Relaxed structures from a DFT study of the bcc Mo(110) / 7.2 C atoms per nm² / hcp Ru(0001) junction

They can include metastable forms and reference structures, such as a clean host or a free molecule. Learned potentials proposed many of the starting structures, and made any amorphous part.

The stack (C7Mo70Ru75), relaxed in r2SCAN under constraints:
152
Lattice="8.1493 0 0 1.434 11.8575 0 0 0 34" pbc="T T F"
Mo 1.506 0.423 6.5
Mo 4.519 1.27 6.5
Mo 7.532 2.117 6.5
Mo 2.396 2.964 6.5
Mo 5.409 3.811 6.5
Mo 8.422 4.658 6.5
Mo 3.285 5.505 6.5
Mo 6.298 6.352 6.5
Mo 1.162 7.199 6.5
Mo 4.175 8.046 6.5
Mo 7.187 8.893 6.5
Mo 2.051 9.74 6.5
Mo 5.064 10.587 6.5
Mo 8.077 11.434 6.5
Mo 0 0 8.745
Mo 3.013 0.847 8.745
Mo 6.026 1.694 8.745
Mo 0.889 2.541 8.745
Mo 3.902 3.388 8.745
Mo 6.915 4.235 8.745
Mo 1.779 5.082 8.745
Mo 4.792 5.929 8.745
Mo 7.805 6.776 8.745
Mo 2.668 7.623 8.745
Mo 5.681 8.47 8.745
Mo 8.694 9.317 8.745
Mo 3.558 10.164 8.745
Mo 6.57 11.011 8.745
Mo 2.056 9.773 10.93
Mo 8.069 11.482 10.941
Mo 1.521 0.436 10.998
Mo 4.52 1.278 11.003
Mo 7.553 2.101 10.968
Mo 2.413 2.969 11.018
Mo 5.404 3.812 11.012
Mo 8.453 4.655 11.014
Mo 3.289 5.497 11.024
Mo 6.307 6.326 11.015
Mo 1.138 7.187 10.976
Mo 4.17 8.024 10.998
Mo 7.16 8.883 10.965
Mo 5.059 10.599 10.979
Mo 8.608 9.511 13.028
Mo 7.033 4.04 13.127
Mo 2.504 7.745 13.122
Mo 0.03 0.035 13.215
Mo 5.675 8.503 13.19
Mo 3.55 10.178 13.239
Mo 3.022 0.843 13.285
Mo 6.034 1.655 13.275
Mo 0.952 2.481 13.306
Mo 3.957 3.314 13.316
Mo 1.888 5.009 13.344
Mo 6.514 11.051 13.251
Mo 4.88 5.889 13.44
Mo 7.774 6.748 13.44
C 3.073 6.361 14.479
C 8.976 8.134 14.493
C 6.654 5.315 14.623
Mo 4.199 7.932 15.364
Mo 7.221 8.87 15.421
Mo 1.988 9.663 15.395
Mo 8.077 11.461 15.442
Mo 5.054 10.568 15.547
Mo 1.507 0.342 15.6
Mo 7.587 2.051 15.64
Mo 2.455 2.824 15.637
Mo 5.575 3.716 15.629
Mo 4.507 1.251 15.652
Mo 8.428 4.521 15.653
Mo 1.466 6.825 15.883
Mo 3.491 5.111 15.988
Mo 6.292 6.554 16.128
C 5.561 8.715 16.833
C 2.751 8.475 16.923
C 1.496 11.16 16.88
C 6.656 11.237 16.906
Ru 4.12 3.161 17.931
Ru 2.753 0.852 17.964
Ru 1.373 3.203 17.974
Ru 6.867 3.223 17.996
Ru 2.856 10.294 18.048
Ru 5.472 0.937 18.102
Ru 8.228 0.919 18.061
Ru 5.383 5.449 18.135
Ru 8.208 5.623 18.075
Ru 4.206 7.868 18.141
Ru 8.202 10.314 18.057
Ru 2.735 5.586 18.24
Ru 1.379 7.91 18.24
Ru 6.932 8.001 18.183
Ru 5.481 10.313 18.2
Ru 1.413 1.638 20.16
Ru 4.113 1.642 20.193
Ru 6.849 1.656 20.205
Ru 2.75 3.966 20.199
Ru 5.482 3.963 20.235
Ru 8.186 4.022 20.192
Ru 6.841 6.361 20.247
Ru 1.457 11.111 20.229
Ru 4.155 11.138 20.193
Ru 1.377 6.384 20.296
Ru 4.14 6.368 20.251
Ru 5.517 8.735 20.295
Ru 2.809 8.758 20.277
Ru 8.226 8.794 20.28
Ru 6.909 11.143 20.251
Ru 8.193 0.844 22.34
Ru 1.393 3.203 22.332
Ru 4.114 3.206 22.331
Ru 6.848 3.213 22.341
Ru 2.752 0.853 22.351
Ru 5.462 0.854 22.358
Ru 2.77 5.571 22.367
Ru 5.489 5.568 22.358
Ru 8.2 5.573 22.362
Ru 6.869 7.95 22.37
Ru 1.437 7.964 22.382
Ru 4.151 7.955 22.377
Ru 2.808 10.342 22.359
Ru 5.521 10.339 22.366
Ru 8.245 10.348 22.381
Ru 1.39 1.635 24.471
Ru 4.107 1.635 24.471
Ru 6.823 1.635 24.471
Ru 2.763 4.007 24.471
Ru 5.48 4.007 24.471
Ru 8.196 4.007 24.471
Ru 1.42 6.378 24.471
Ru 4.137 6.378 24.471
Ru 6.853 6.378 24.471
Ru 2.794 8.75 24.471
Ru 5.51 8.75 24.471
Ru 8.227 8.75 24.471
Ru 1.451 11.121 24.471
Ru 4.167 11.121 24.471
Ru 6.884 11.121 24.471
Ru 2.746 0.842 26.592
Ru 5.462 0.842 26.592
Ru 8.178 0.842 26.592
Ru 1.403 3.213 26.592
Ru 4.119 3.213 26.592
Ru 6.835 3.213 26.592
Ru 2.776 5.585 26.592
Ru 5.492 5.585 26.592
Ru 8.209 5.585 26.592
Ru 1.433 7.956 26.592
Ru 4.149 7.956 26.592
Ru 6.866 7.956 26.592
Ru 2.806 10.328 26.592
Ru 5.523 10.328 26.592
Ru 8.239 10.328 26.592

The stack (C7Mo68Ru74), relaxed in r2SCAN under constraints:
149
Lattice="8.1493 0 0 1.434 11.8575 0 0 0 34" pbc="T T F"
Mo 1.506 0.423 6.5
Mo 4.519 1.27 6.5
Mo 7.532 2.117 6.5
Mo 2.396 2.964 6.5
Mo 5.409 3.811 6.5
Mo 8.422 4.658 6.5
Mo 3.285 5.505 6.5
Mo 6.298 6.352 6.5
Mo 1.162 7.199 6.5
Mo 4.175 8.046 6.5
Mo 7.187 8.893 6.5
Mo 2.051 9.74 6.5
Mo 5.064 10.587 6.5
Mo 8.077 11.434 6.5
Mo 0 0 8.745
Mo 3.013 0.847 8.745
Mo 6.026 1.694 8.745
Mo 0.889 2.541 8.745
Mo 3.902 3.388 8.745
Mo 6.915 4.235 8.745
Mo 1.779 5.082 8.745
Mo 4.792 5.929 8.745
Mo 7.805 6.776 8.745
Mo 2.668 7.623 8.745
Mo 5.681 8.47 8.745
Mo 8.694 9.317 8.745
Mo 3.558 10.164 8.745
Mo 6.57 11.011 8.745
Mo 1.527 0.413 10.996
Mo 4.536 1.242 11.025
Mo 7.524 2.111 11.024
Mo 2.403 2.952 10.997
Mo 5.415 3.816 11.016
Mo 8.411 4.664 10.994
Mo 3.272 5.5 10.964
Mo 6.287 6.344 10.981
Mo 1.143 7.189 10.972
Mo 4.169 8.047 10.954
Mo 7.187 8.9 10.958
Mo 2.049 9.762 10.97
Mo 5.061 10.612 10.996
Mo 8.094 11.454 10.998
Mo 3.947 3.314 13.141
Mo 2.604 7.704 13.145
Mo 0.97 2.43 13.155
Mo 7.68 6.891 13.243
Mo 5.596 8.519 13.183
Mo 8.709 9.354 13.201
Mo 3.561 10.198 13.226
Mo 6.638 10.918 13.202
Mo 7.009 4.182 13.306
Mo 1.778 5.103 13.315
Mo 4.72 5.934 13.26
Mo 1.472 11.854 13.296
Mo 6.026 1.672 13.387
Mo 3.115 0.822 13.488
C 0.548 3.961 14.614
C 3.434 4.786 14.611
C 6.372 5.688 14.626
C 4.777 0.375 14.813
C 1.027 7.646 14.772
C 3.987 8.544 14.782
Mo 2.305 3.226 15.535
Mo 5.179 10.34 15.501
Mo 1.434 0.288 15.567
Mo 7.762 2.357 15.557
Mo 5.199 4.172 15.556
Mo 8.275 5.76 15.628
Mo 2.858 6.585 15.581
Mo 7.533 8.878 15.6
Mo 2.151 9.411 15.574
Mo 8.096 11.533 15.558
Mo 5.5 7.267 15.671
Mo 4.135 1.284 16.539
C 5.847 2.423 16.562
Ru 1.702 10.974 17.721
Ru 1.55 1.545 17.781
Ru 3.06 3.909 17.839
Ru 8.512 3.932 17.833
Ru 4.413 6.165 17.803
Ru 3.096 8.602 17.821
Ru 5.783 8.661 17.841
Ru 7.102 10.879 17.796
Ru 4.393 11.011 17.825
Ru 7.026 1.455 17.872
Ru 1.67 6.189 17.881
Ru 7.124 6.217 17.892
Ru 8.556 8.597 17.868
Ru 5.777 3.888 17.993
Ru 0.292 2.289 19.939
Ru 3.054 2.271 19.899
Ru 1.745 9.417 19.933
Ru 4.43 9.42 19.943
Ru 7.165 9.389 19.949
Ru 8.487 11.737 19.932
Ru 3.059 11.802 19.928
Ru 5.787 11.832 19.908
Ru 5.718 2.258 20.012
Ru 1.7 4.646 19.961
Ru 4.403 4.659 20.003
Ru 7.144 4.68 19.998
Ru 3.069 7.038 19.961
Ru 5.754 7.043 19.98
Ru 8.483 7.038 19.958
Ru 1.665 1.503 22.055
Ru 4.366 1.492 22.063
Ru 7.102 1.489 22.073
Ru 3.034 3.855 22.08
Ru 5.755 3.868 22.091
Ru 8.48 3.861 22.071
Ru 1.697 6.242 22.065
Ru 4.409 6.248 22.068
Ru 7.126 6.253 22.079
Ru 3.072 8.615 22.072
Ru 5.789 8.623 22.061
Ru 8.513 8.623 22.08
Ru 1.724 10.989 22.054
Ru 4.438 10.997 22.052
Ru 7.143 10.984 22.065
Ru 0.308 2.294 24.186
Ru 3.025 2.294 24.186
Ru 5.741 2.294 24.186
Ru 1.682 4.665 24.186
Ru 4.398 4.665 24.186
Ru 7.115 4.665 24.186
Ru 3.055 7.037 24.186
Ru 5.772 7.037 24.186
Ru 8.488 7.037 24.186
Ru 1.712 9.408 24.186
Ru 4.428 9.408 24.186
Ru 7.145 9.408 24.186
Ru 3.085 11.78 24.186
Ru 5.802 11.78 24.186
Ru 8.518 11.78 24.186
Ru 1.664 1.5 26.308
Ru 4.38 1.5 26.308
Ru 7.097 1.5 26.308
Ru 3.037 3.872 26.308
Ru 5.754 3.872 26.308
Ru 8.47 3.872 26.308
Ru 1.694 6.244 26.308
Ru 4.411 6.244 26.308
Ru 7.127 6.244 26.308
Ru 3.068 8.615 26.308
Ru 5.784 8.615 26.308
Ru 8.5 8.615 26.308
Ru 1.724 10.987 26.308
Ru 4.441 10.987 26.308
Ru 7.157 10.987 26.308

One of the parted halves (C7Mo12Ru75), relaxed in r2SCAN with the first 30 atoms held:
94
Lattice="8.1493 0 0 1.434 11.8575 0 0 0 34" pbc="T T F"
Ru 1.62 0.013 24.251
Ru 4.336 0.013 24.251
Ru 7.053 0.013 24.251
Ru 2.993 2.385 24.251
Ru 5.71 2.385 24.251
Ru 8.426 2.385 24.251
Ru 1.65 4.756 24.251
Ru 4.367 4.756 24.251
Ru 7.083 4.756 24.251
Ru 3.024 7.128 24.251
Ru 5.74 7.128 24.251
Ru 8.457 7.128 24.251
Ru 1.681 9.499 24.251
Ru 4.397 9.499 24.251
Ru 7.114 9.499 24.251
Ru 1.632 1.591 26.373
Ru 4.349 1.591 26.373
Ru 7.065 1.591 26.373
Ru 3.006 3.963 26.373
Ru 5.722 3.963 26.373
Ru 8.439 3.963 26.373
Ru 1.663 6.334 26.373
Ru 4.379 6.334 26.373
Ru 7.096 6.334 26.373
Ru 3.036 8.706 26.373
Ru 5.753 8.706 26.373
Ru 8.469 8.706 26.373
Ru 1.693 11.077 26.373
Ru 4.41 11.077 26.373
Ru 7.126 11.077 26.373
C 6.337 5.074 14.842
C 1.578 3.981 15.075
C 5.265 10.791 15.125
C 3.682 7.271 15.18
C 6.665 1.509 15.402
Mo 2.036 0.011 15.705
Mo 4.846 0.552 15.741
Mo 0.387 2.387 15.677
Mo 5.769 3.39 15.684
Mo 2.921 5.448 15.666
Mo 8.265 5.383 15.653
Mo 5.737 6.751 15.672
Mo 1.654 7.978 15.701
Mo 4.217 9.163 15.729
Mo 6.917 9.539 15.731
C 2.342 10.073 15.737
Mo 8.862 11.419 15.727
Mo 3.069 2.666 15.756
C 7.718 7.541 15.908
Ru 6.995 1.571 17.687
Ru 1.643 1.605 17.777
Ru 1.683 6.309 17.817
Ru 8.418 8.645 17.839
Ru 3.056 4.018 17.926
Ru 8.397 4.013 17.866
Ru 4.346 6.274 17.892
Ru 7.111 6.323 17.904
Ru 2.905 8.651 17.935
Ru 5.677 8.681 17.884
Ru 1.787 11.045 17.872
Ru 7.144 11.032 17.868
Ru 4.459 11.108 17.907
Ru 4.333 1.622 17.954
Ru 5.706 3.982 18.003
Ru 1.648 0.023 19.997
Ru 4.352 0.018 20.024
Ru 7.09 0.027 19.959
Ru 5.737 2.376 19.992
Ru 8.417 2.35 19.997
Ru 1.635 4.734 20.024
Ru 7.095 4.764 20.029
Ru 3.019 7.127 20.024
Ru 5.731 7.14 20.046
Ru 8.44 7.135 20.039
Ru 1.644 9.498 20.013
Ru 4.394 9.496 20.03
Ru 7.095 9.497 20.042
Ru 2.976 2.386 20.053
Ru 4.362 4.782 20.072
Ru 1.627 1.588 22.138
Ru 4.353 1.59 22.139
Ru 7.068 1.581 22.128
Ru 8.438 3.948 22.138
Ru 3.003 3.962 22.143
Ru 1.657 6.327 22.108
Ru 4.38 6.346 22.15
Ru 7.095 6.337 22.141
Ru 3.027 8.712 22.136
Ru 5.747 8.709 22.14
Ru 8.465 8.705 22.136
Ru 1.696 11.081 22.143
Ru 4.411 11.078 22.139
Ru 7.137 11.083 22.123
Ru 5.724 3.957 22.152

One of the parted halves (CMo56), relaxed in r2SCAN with the first 28 atoms held:
57
Lattice="8.1493 0 0 1.434 11.8575 0 0 0 34" pbc="T T F"
Mo 1.506 0.423 6.5
Mo 4.519 1.27 6.5
Mo 7.532 2.117 6.5
Mo 2.396 2.964 6.5
Mo 5.409 3.811 6.5
Mo 8.422 4.658 6.5
Mo 3.285 5.505 6.5
Mo 6.298 6.352 6.5
Mo 1.162 7.199 6.5
Mo 4.175 8.046 6.5
Mo 7.187 8.893 6.5
Mo 2.051 9.74 6.5
Mo 5.064 10.587 6.5
Mo 8.077 11.434 6.5
Mo 0 0 8.745
Mo 3.013 0.847 8.745
Mo 6.026 1.694 8.745
Mo 0.889 2.541 8.745
Mo 3.902 3.388 8.745
Mo 6.915 4.235 8.745
Mo 1.779 5.082 8.745
Mo 4.792 5.929 8.745
Mo 7.805 6.776 8.745
Mo 2.668 7.623 8.745
Mo 5.681 8.47 8.745
Mo 8.694 9.317 8.745
Mo 3.558 10.164 8.745
Mo 6.57 11.011 8.745
Mo 1.496 0.428 11.01
Mo 4.504 1.28 11.011
Mo 7.492 2.103 10.955
Mo 2.396 2.964 10.972
Mo 5.449 3.825 10.955
Mo 8.438 4.649 11.011
Mo 3.296 5.501 11.01
Mo 6.306 6.36 10.995
Mo 1.17 7.183 11.009
Mo 4.175 8.051 10.997
Mo 7.187 8.893 10.998
Mo 2.051 9.735 10.996
Mo 5.056 10.603 11.009
Mo 8.07 11.427 10.995
Mo 6.024 1.677 13.128
Mo 6.916 4.252 13.129
Mo 4.801 5.965 13.144
Mo 5.682 8.482 13.149
Mo 8.693 9.304 13.15
Mo 9.575 11.821 13.145
Mo 2.989 0.905 13.245
Mo 0.81 2.51 13.176
Mo 3.981 3.419 13.176
Mo 1.802 5.024 13.246
Mo 7.83 6.772 13.153
Mo 2.664 7.615 13.156
Mo 3.562 10.172 13.156
Mo 6.545 11.014 13.153
C 2.395 2.967 14.257

One of the parted halves (C6Mo12Ru75), relaxed in r2SCAN with the first 30 atoms held:
93
Lattice="8.1493 0 0 1.434 11.8575 0 0 0 34" pbc="T T F"
Ru 1.62 0.013 24.251
Ru 4.336 0.013 24.251
Ru 7.053 0.013 24.251
Ru 2.993 2.385 24.251
Ru 5.71 2.385 24.251
Ru 8.426 2.385 24.251
Ru 1.65 4.756 24.251
Ru 4.367 4.756 24.251
Ru 7.083 4.756 24.251
Ru 3.024 7.128 24.251
Ru 5.74 7.128 24.251
Ru 8.457 7.128 24.251
Ru 1.681 9.499 24.251
Ru 4.397 9.499 24.251
Ru 7.114 9.499 24.251
Ru 1.632 1.591 26.373
Ru 4.349 1.591 26.373
Ru 7.065 1.591 26.373
Ru 3.006 3.963 26.373
Ru 5.722 3.963 26.373
Ru 8.439 3.963 26.373
Ru 1.663 6.334 26.373
Ru 4.379 6.334 26.373
Ru 7.096 6.334 26.373
Ru 3.036 8.706 26.373
Ru 5.753 8.706 26.373
Ru 8.469 8.706 26.373
Ru 1.693 11.077 26.373
Ru 4.41 11.077 26.373
Ru 7.126 11.077 26.373
C 1.559 3.957 15.034
C 3.591 7.255 15.138
C 5.229 10.747 15.126
C 6.603 1.546 15.413
Mo 4.815 0.5 15.75
Mo 0.315 2.418 15.676
Mo 3.037 2.628 15.721
Mo 5.569 3.34 15.749
Mo 2.913 5.423 15.653
Mo 8.32 5.374 15.71
C 7.649 7.438 15.702
Mo 1.575 7.963 15.708
Mo 4.166 9.127 15.723
Mo 6.884 9.466 15.72
Mo 8.824 11.441 15.723
Mo 3.436 11.853 15.698
Mo 5.623 6.782 15.779
C 2.289 10.076 15.768
Ru 7.006 1.556 17.704
Ru 1.64 1.607 17.76
Ru 1.688 6.334 17.818
Ru 5.679 8.666 17.846
Ru 4.326 1.646 17.938
Ru 3.055 4.005 17.932
Ru 8.404 4.013 17.89
Ru 4.333 6.253 17.914
Ru 7.127 6.308 17.893
Ru 2.909 8.65 17.942
Ru 8.434 8.657 17.871
Ru 1.788 11.046 17.858
Ru 7.147 11.008 17.858
Ru 4.464 11.11 17.893
Ru 5.724 4.014 17.976
Ru 1.649 0.022 19.987
Ru 4.353 0.021 20.01
Ru 7.083 0.026 19.96
Ru 8.413 2.344 19.992
Ru 2.975 2.382 20.044
Ru 5.738 2.38 19.991
Ru 1.639 4.736 20.039
Ru 7.099 4.771 20.039
Ru 3.02 7.126 20.036
Ru 8.438 7.137 20.042
Ru 1.637 9.502 20.01
Ru 4.396 9.494 20.024
Ru 7.082 9.492 20.046
Ru 4.368 4.765 20.074
Ru 5.731 7.139 20.055
Ru 1.628 1.587 22.135
Ru 4.352 1.589 22.137
Ru 7.067 1.582 22.133
Ru 8.44 3.944 22.141
Ru 3.003 3.956 22.144
Ru 1.656 6.328 22.112
Ru 7.095 6.337 22.144
Ru 3.026 8.714 22.137
Ru 5.746 8.71 22.139
Ru 8.464 8.706 22.142
Ru 1.696 11.082 22.139
Ru 4.41 11.078 22.134
Ru 7.132 11.083 22.122
Ru 5.728 3.954 22.152
Ru 4.378 6.34 22.151

One of the parted halves (C7Mo68), relaxed in r2SCAN with the first 28 atoms held:
75
Lattice="8.1493 0 0 1.434 11.8575 0 0 0 34" pbc="T T F"
Mo 1.506 0.423 6.5
Mo 4.519 1.27 6.5
Mo 7.532 2.117 6.5
Mo 2.396 2.964 6.5
Mo 5.409 3.811 6.5
Mo 8.422 4.658 6.5
Mo 3.285 5.505 6.5
Mo 6.298 6.352 6.5
Mo 1.162 7.199 6.5
Mo 4.175 8.046 6.5
Mo 7.187 8.893 6.5
Mo 2.051 9.74 6.5
Mo 5.064 10.587 6.5
Mo 8.077 11.434 6.5
Mo 0 0 8.745
Mo 3.013 0.847 8.745
Mo 6.026 1.694 8.745
Mo 0.889 2.541 8.745
Mo 3.902 3.388 8.745
Mo 6.915 4.235 8.745
Mo 1.779 5.082 8.745
Mo 4.792 5.929 8.745
Mo 7.805 6.776 8.745
Mo 2.668 7.623 8.745
Mo 5.681 8.47 8.745
Mo 8.694 9.317 8.745
Mo 3.558 10.164 8.745
Mo 6.57 11.011 8.745
Mo 1.513 0.416 10.972
Mo 4.54 1.265 10.96
Mo 7.548 2.121 10.979
Mo 2.404 3.007 10.988
Mo 5.421 3.826 11.028
Mo 8.409 4.66 11.032
Mo 3.27 5.493 11.008
Mo 6.285 6.332 11.016
Mo 1.144 7.175 10.976
Mo 4.163 8.041 10.979
Mo 7.164 8.909 10.981
Mo 2.051 9.762 10.958
Mo 5.071 10.595 10.986
Mo 8.083 11.413 10.975
Mo 3.017 0.956 13.113
Mo 6.1 1.541 13.138
Mo 2.661 7.706 13.123
Mo 0.928 2.486 13.205
Mo 7.722 6.85 13.234
Mo 5.629 8.487 13.226
Mo 8.723 9.321 13.173
Mo 4.027 3.347 13.29
Mo 4.706 5.936 13.346
Mo 3.638 10.179 13.29
Mo 1.478 11.805 13.292
Mo 1.722 5.12 13.398
Mo 6.577 10.958 13.361
Mo 6.989 4.171 13.519
C 5.754 2.862 14.743
C 4.865 11.531 14.687
C 3.284 4.799 14.807
C 6.366 5.682 14.77
C 3.942 8.47 14.851
C 0.494 3.888 14.959
Mo 1.568 0.375 15.387
Mo 4.603 1.25 15.42
Mo 7.611 2.053 15.394
Mo 2.315 2.996 15.391
Mo 2.082 9.442 15.424
Mo 2.949 6.714 15.541
Mo 7.613 8.714 15.486
Mo 8.153 11.378 15.459
Mo 8.261 5.89 15.618
Mo 4.99 4.39 15.73
Mo 5.587 7.237 15.704
Mo 5.113 9.927 15.727
C 1.174 7.662 16.097

One of the parted halves (CMo56), relaxed in r2SCAN with the first 28 atoms held:
57
Lattice="8.1493 0 0 1.434 11.8575 0 0 0 34" pbc="T T F"
Mo 1.506 0.423 6.5
Mo 4.519 1.27 6.5
Mo 7.532 2.117 6.5
Mo 2.396 2.964 6.5
Mo 5.409 3.811 6.5
Mo 8.422 4.658 6.5
Mo 3.285 5.505 6.5
Mo 6.298 6.352 6.5
Mo 1.162 7.199 6.5
Mo 4.175 8.046 6.5
Mo 7.187 8.893 6.5
Mo 2.051 9.74 6.5
Mo 5.064 10.587 6.5
Mo 8.077 11.434 6.5
Mo 0 0 8.745
Mo 3.013 0.847 8.745
Mo 6.026 1.694 8.745
Mo 0.889 2.541 8.745
Mo 3.902 3.388 8.745
Mo 6.915 4.235 8.745
Mo 1.779 5.082 8.745
Mo 4.792 5.929 8.745
Mo 7.805 6.776 8.745
Mo 2.668 7.623 8.745
Mo 5.681 8.47 8.745
Mo 8.694 9.317 8.745
Mo 3.558 10.164 8.745
Mo 6.57 11.011 8.745
Mo 1.507 0.429 10.996
Mo 4.52 1.27 10.997
Mo 7.532 2.112 10.996
Mo 2.388 2.981 11.008
Mo 5.402 3.804 10.996
Mo 8.411 4.664 11.01
Mo 3.27 5.514 11.011
Mo 6.258 6.338 10.955
Mo 1.162 7.199 10.972
Mo 4.214 8.06 10.956
Mo 7.203 8.884 11.011
Mo 2.062 9.736 11.009
Mo 5.071 10.595 10.996
Mo 8.084 11.418 11.008
Mo 6.906 4.2 13.144
Mo 4.789 5.913 13.129
Mo 5.682 8.486 13.129
Mo 3.565 10.2 13.144
Mo 3.013 0.861 13.15
Mo 6.026 1.68 13.15
Mo 0.894 2.549 13.156
Mo 3.877 3.392 13.152
Mo 1.757 5.137 13.246
Mo 7.728 6.747 13.177
Mo 2.743 7.653 13.176
Mo 8.716 9.262 13.246
Mo 6.595 11.007 13.152
Mo 9.579 11.85 13.156
C 1.16 7.203 14.261

One of the parted halves (C6Mo12Ru75), relaxed in r2SCAN with the first 30 atoms held:
93
Lattice="8.1493 0 0 1.434 11.8575 0 0 0 34" pbc="T T F"
Ru 1.62 0.013 24.251
Ru 4.336 0.013 24.251
Ru 7.053 0.013 24.251
Ru 2.993 2.385 24.251
Ru 5.71 2.385 24.251
Ru 8.426 2.385 24.251
Ru 1.65 4.756 24.251
Ru 4.367 4.756 24.251
Ru 7.083 4.756 24.251
Ru 3.024 7.128 24.251
Ru 5.74 7.128 24.251
Ru 8.457 7.128 24.251
Ru 1.681 9.499 24.251
Ru 4.397 9.499 24.251
Ru 7.114 9.499 24.251
Ru 1.632 1.591 26.373
Ru 4.349 1.591 26.373
Ru 7.065 1.591 26.373
Ru 3.006 3.963 26.373
Ru 5.722 3.963 26.373
Ru 8.439 3.963 26.373
Ru 1.663 6.334 26.373
Ru 4.379 6.334 26.373
Ru 7.096 6.334 26.373
Ru 3.036 8.706 26.373
Ru 5.753 8.706 26.373
Ru 8.469 8.706 26.373
Ru 1.693 11.077 26.373
Ru 4.41 11.077 26.373
Ru 7.126 11.077 26.373
C 1.56 3.958 15.034
C 3.591 7.257 15.138
C 5.23 10.748 15.127
C 6.603 1.547 15.413
Mo 0.315 2.419 15.675
Mo 3.038 2.63 15.721
Mo 5.571 3.342 15.75
Mo 2.913 5.425 15.653
Mo 8.32 5.375 15.709
C 7.649 7.44 15.7
Mo 1.574 7.964 15.708
Mo 4.166 9.129 15.724
Mo 6.884 9.467 15.72
Mo 8.824 11.443 15.722
Mo 3.436 11.855 15.698
Mo 4.815 0.501 15.75
Mo 5.623 6.783 15.779
C 2.29 10.077 15.769
Ru 7.006 1.558 17.704
Ru 1.641 1.608 17.76
Ru 1.688 6.335 17.817
Ru 5.68 8.667 17.845
Ru 4.327 1.647 17.939
Ru 3.056 4.006 17.931
Ru 8.405 4.014 17.889
Ru 4.334 6.253 17.913
Ru 7.127 6.308 17.892
Ru 2.909 8.651 17.943
Ru 8.435 8.658 17.871
Ru 1.788 11.046 17.857
Ru 7.148 11.008 17.859
Ru 4.466 11.111 17.893
Ru 5.725 4.014 17.976
Ru 1.649 0.023 19.986
Ru 4.353 0.021 20.01
Ru 7.083 0.027 19.96
Ru 8.414 2.345 19.992
Ru 2.975 2.383 20.044
Ru 5.738 2.381 19.992
Ru 1.639 4.737 20.038
Ru 7.099 4.771 20.039
Ru 3.02 7.127 20.035
Ru 8.439 7.137 20.042
Ru 1.638 9.502 20.01
Ru 4.397 9.495 20.024
Ru 7.082 9.493 20.045
Ru 4.369 4.766 20.074
Ru 5.732 7.139 20.055
Ru 1.628 1.587 22.135
Ru 4.352 1.59 22.138
Ru 7.067 1.582 22.133
Ru 8.44 3.945 22.141
Ru 3.003 3.956 22.144
Ru 1.656 6.329 22.112
Ru 7.095 6.337 22.144
Ru 3.026 8.714 22.137
Ru 5.746 8.71 22.139
Ru 8.464 8.706 22.142
Ru 1.696 11.082 22.139
Ru 4.41 11.078 22.134
Ru 7.133 11.083 22.122
Ru 5.729 3.954 22.152
Ru 4.378 6.34 22.151

One of the parted halves (C7Mo67), relaxed in r2SCAN with the first 28 atoms held:
74
Lattice="8.1493 0 0 1.434 11.8575 0 0 0 34" pbc="T T F"
Mo 1.506 0.423 6.5
Mo 4.519 1.27 6.5
Mo 7.532 2.117 6.5
Mo 2.396 2.964 6.5
Mo 5.409 3.811 6.5
Mo 8.422 4.658 6.5
Mo 3.285 5.505 6.5
Mo 6.298 6.352 6.5
Mo 1.162 7.199 6.5
Mo 4.175 8.046 6.5
Mo 7.187 8.893 6.5
Mo 2.051 9.74 6.5
Mo 5.064 10.587 6.5
Mo 8.077 11.434 6.5
Mo 0 0 8.745
Mo 3.013 0.847 8.745
Mo 6.026 1.694 8.745
Mo 0.889 2.541 8.745
Mo 3.902 3.388 8.745
Mo 6.915 4.235 8.745
Mo 1.779 5.082 8.745
Mo 4.792 5.929 8.745
Mo 7.805 6.776 8.745
Mo 2.668 7.623 8.745
Mo 5.681 8.47 8.745
Mo 8.694 9.317 8.745
Mo 3.558 10.164 8.745
Mo 6.57 11.011 8.745
Mo 1.163 7.186 10.938
Mo 1.513 0.421 10.986
Mo 4.53 1.266 10.993
Mo 7.543 2.116 10.998
Mo 2.413 2.994 11.001
Mo 5.419 3.816 11.016
Mo 8.433 4.641 10.995
Mo 3.285 5.49 10.995
Mo 6.299 6.332 10.968
Mo 4.167 8.059 10.977
Mo 7.147 8.907 10.981
Mo 2.043 9.763 10.964
Mo 5.062 10.583 11.021
Mo 8.068 11.42 10.994
Mo 7.763 6.802 13.086
Mo 2.633 7.68 13.13
Mo 3.017 0.942 13.186
Mo 6.079 1.594 13.205
Mo 0.926 2.493 13.207
Mo 8.676 9.312 13.175
Mo 4.037 3.387 13.345
Mo 4.78 5.96 13.262
Mo 5.629 8.387 13.293
Mo 3.599 10.194 13.302
Mo 1.439 11.814 13.321
Mo 6.974 4.23 13.401
Mo 1.764 5.115 13.368
Mo 6.534 10.947 13.399
C 0.52 3.954 14.834
C 3.392 4.845 14.838
C 6.333 6.695 14.812
C 3.759 8.529 14.834
C 4.851 11.463 14.806
C 5.699 3.007 14.856
Mo 1.52 0.344 15.395
Mo 4.588 1.295 15.381
Mo 7.595 2.215 15.381
Mo 2.323 3.031 15.374
Mo 7.374 8.578 15.358
Mo 1.884 9.448 15.404
Mo 8.134 11.388 15.432
Mo 5.353 4.87 15.548
Mo 8.126 5.848 15.488
Mo 2.808 6.731 15.475
Mo 5.033 9.751 15.729
C 0.989 7.632 16.04
